Relaxed structures: F-43m AlP(110) on P-4m2 AlInP2(112) [zincblende (110)]

2 cells of AlP(110) on 1 of AlInP2(112), with [001] along [1-10]; the film is strained by +3.8% and +3.5% in the plane and −1.7% along its normal. The learned potential PET-MAD placed the film on the substrate, for up to three pairs of terminations. DFT then relaxed up to 6 Å on each side of the interface, with the rest of the substrate held and the rest of the film rigid, and the same atoms of each slab alone.

The strained slab of F-43m AlP(110) alone (20 Al and 20 P atoms), relaxed in r2SCAN+rVV10:
40
Lattice="5.6563 0 0 0 8.0216 0 0 0 30.72" pbc="T T F"
P 1.4 3.982 6.705
P 1.4 7.993 6.705
Al 2.482 1.98 7.273
Al 2.482 5.99 7.273
P 4.339 1.977 8.711
Al 0.051 3.982 8.651
P 4.339 5.988 8.711
Al 0.051 7.993 8.651
Al 2.874 1.98 10.633
P 1.483 3.986 10.604
Al 2.874 5.991 10.633
P 1.483 7.996 10.604
P 4.334 1.978 12.512
Al 0.056 3.983 12.512
P 4.334 5.988 12.512
Al 0.056 7.994 12.512
Al 2.884 1.978 14.411
P 1.506 3.983 14.411
Al 2.884 5.989 14.411
P 1.506 7.994 14.411
P 4.334 1.978 16.31
Al 0.056 3.983 16.31
P 4.334 5.988 16.31
Al 0.056 7.994 16.31
Al 2.884 1.978 18.209
P 1.506 3.983 18.209
Al 2.884 5.989 18.209
P 1.506 7.994 18.209
P 4.304 1.98 20.117
Al 0.041 3.985 20.087
P 4.304 5.991 20.117
Al 0.041 7.996 20.087
P 1.503 3.982 22.01
P 1.503 7.993 22.01
Al 2.875 1.976 22.07
Al 2.875 5.987 22.07
Al 5.304 3.986 23.448
Al 5.304 7.997 23.448
P 4.219 1.978 24.015
P 4.219 5.989 24.015
